Relaxed crystal structures

K2MnTeO6 (P-6m2), relaxed in r2SCAN+U:
{"group": "P-6m2", "cell": {"a": 5.691, "c": 9.387}, "sites": [["K", "1e", "2/3", "1/3", 0], ["K", "1d", "1/3", "2/3", 0.5], ["K", "2g", 0, 0, 0.2275], ["Mn", "2h", "1/3", "2/3", 0.1314], ["Te", "2i", "2/3", "1/3", 0.3511], ["O", "6n", 0.5023, -0.5023, 0.2499], ["O", "3j", 0.1936, -0.1936, 0], ["O", "3k", 0.813, -0.813, 0.5]]}

Cs2MnO3 (C2/m), relaxed in r2SCAN+U:
{"group": "C2/m", "cell": {"a": 12.072, "b": 6.322, "c": 10.101, "beta": 136.16}, "sites": [["Cs", "4i", 0.3911, 0, 0.211], ["Cs", "4i", 0.2257, 0, 0.6566], ["Mn", "4i", 0.0562, 0, 0.1727], ["O", "4i", 0.9569, 0, 0.238], ["O", "4i", 0.2565, 0, 0.3888], ["O", "4g", 0, 0.1987, 0]]}

Rb2Mn2(TeO3)3 (R3m), relaxed in r2SCAN+U:
{"group": "R3m", "cell": {"a": 5.89, "c": 27.992}, "sites": [["Rb", "3a", 0, 0, 0.8227], ["Rb", "3a", 0, 0, 0.5416], ["Mn", "3a", 0, 0, 0.0634], ["Mn", "3a", 0, 0, 0.9487], ["Te", "3a", 0, 0, 0.6971], ["Te", "3a", 0, 0, 0.4056], ["Te", "3a", 0, 0, 0.2704], ["O", "9b", -0.1662, 0.1662, 0.0025], ["O", "9b", 0.1735, -0.1735, 0.1046], ["O", "9b", 0.1718, -0.1718, 0.9053]]}

RbMnO(TeO3) (C2/m), relaxed in r2SCAN+U:
{"group": "C2/m", "cell": {"a": 10.069, "b": 5.683, "c": 10.293, "beta": 125.38}, "sites": [["Rb", "4i", 0.6137, 0, 0.4073], ["Mn", "4i", 0.1315, 0, 0.1569], ["Te", "4i", 0.8077, 0, 0.1782], ["O", "8j", 0.295, 0.2475, 0.2897], ["O", "4i", 1.0346, 0, 0.2936], ["O", "4g", 0, 0.2192, 0]]}

CsMnO(TeO3) (C2/m), relaxed in r2SCAN+U:
{"group": "C2/m", "cell": {"a": 10.214, "b": 5.725, "c": 10.706, "beta": 124.25}, "sites": [["Cs", "4i", 0.6087, 0, 0.4034], ["Mn", "4i", 0.1245, 0, 0.1497], ["Te", "4i", 0.7964, 0, 0.166], ["O", "8j", 0.2828, 0.2492, 0.2732], ["O", "4i", 0.0175, 0, 0.2736], ["O", "4g", 0, 0.2171, 0]]}

Rb2Mn2O3(TeO3)2 (R3m), relaxed in r2SCAN+U:
{"group": "R3m", "cell": {"a": 5.739, "c": 24.295}, "sites": [["Rb", "3a", 0, 0, 0.452], ["Rb", "3a", 0, 0, 0.2493], ["Mn", "3a", 0, 0, 0.0915], ["Mn", "3a", 0, 0, 0.9911], ["Te", "3a", 0, 0, 0.8402], ["Te", "3a", 0, 0, 0.6568], ["O", "9b", 0.1394, -0.1394, 0.0413], ["O", "9b", -0.163, 0.163, 0.1408], ["O", "9b", -0.1709, 0.1709, 0.9481]]}

CsMnO(TeO3) (C2/m), relaxed in PBE+U:
{"group": "C2/m", "cell": {"a": 10.372, "b": 5.789, "c": 11.189, "beta": 124.85}, "sites": [["Cs", "4i", 0.6027, 0, 0.4002], ["Mn", "4i", 0.1176, 0, 0.1499], ["Te", "4i", 0.7854, 0, 0.1673], ["O", "8j", 0.2755, 0.2495, 0.2742], ["O", "4i", 0.0067, 0, 0.2674], ["O", "4g", 0, 0.2169, 0]]}
